Relaxed point defects in GeSe2Sr4 (I-42d)

Each is one defect in a periodic cell, named by the atoms that it adds and removes. Nearby atoms may have rearranged, and its site needn't be the most stable one. Unless it was free, the lattice is the bulk crystal's, which may come from another functional.

One Se vacancy (Ge10Se19Sr40), relaxed in r2SCAN:
69
Lattice="-9.519 -9.519 0 0 9.519 9.6414 -14.2784 -4.7595 -14.462" pbc="T T T"
Ge -14.275 -4.756 -14.453
Sr -14.818 -6.533 -11.527
Sr -13.786 -2.997 -11.513
Se -16.689 -3.837 -10.841
Sr -19.578 -12.528 -10.165
Sr -18.511 -6.533 -10.173
Ge -19.037 -9.539 -9.688
Sr -22.026 -8.982 -9.147
Se -15.239 -7.14 -8.435
Se -13.345 -2.383 -8.439
Sr -12.515 -5.303 -7.75
Sr -16.052 -4.213 -7.752
Ge -19.043 -4.739 -7.179
Sr -18.501 -7.743 -6.7
Sr -10.058 -1.771 -6.718
Se -11.893 0.921 -6.051
Se -16.662 -10.455 -6.03
Se -16.64 -0.932 -6.029
Sr -14.818 -7.751 -5.343
Sr -13.725 -1.769 -5.349
Sr -14.797 1.767 -5.349
Ge -14.262 -4.762 -4.827
Sr -11.279 -5.295 -4.3
Sr -20.786 -5.207 -4.261
Sr -17.224 -4.229 -4.292
Sr -7.751 -4.214 -4.299
Se -18.088 -7.136 -3.618
Se -10.455 -2.373 -3.62
Sr -11.291 -8.982 -2.941
Sr -17.225 -0.528 -2.936
Sr -7.749 -0.538 -2.928
Sr -11.279 0.56 -2.948
Ge -14.258 0.002 -2.41
Ge -4.758 -0.004 -2.408
Sr -14.822 -6.533 -1.88
Sr -13.728 -2.992 -1.887
Se -11.917 -5.687 -1.206
Se -16.641 -3.824 -1.198
Se -7.142 -3.817 -1.208
Se -11.903 3.816 -1.201
Sr -9.021 -6.523 -0.538
Sr -10.056 -2.983 -0.526
Sr -8.978 2.99 -0.525
Ge -9.518 0.003 0.002
Sr -6.537 -0.562 0.54
Sr -16.047 -0.548 0.522
Sr -12.509 0.539 0.515
Sr -3.004 0.527 0.522
Se -13.335 -2.377 1.21
Se -3.824 -2.386 1.21
Se -5.703 2.369 1.212
Sr -12.517 -5.295 1.89
Sr -6.507 -4.312 1.852
Sr -6.526 5.291 1.887
Ge -9.514 -4.761 2.403
Ge -9.52 4.76 2.403
Sr -10.054 -1.767 2.933
Sr -8.983 1.767 2.93
Se -7.145 -0.925 3.641
Se -11.902 0.941 3.61
Sr -13.742 -1.767 4.299
Sr -5.316 1.774 4.311
Ge -4.759 4.761 4.829
Sr -1.766 4.232 5.351
Se -10.453 -2.374 6.025
Se -8.586 2.383 6.02
Sr -7.751 -0.534 6.737
Sr -5.295 3.011 7.76
Sr -4.216 6.53 7.76
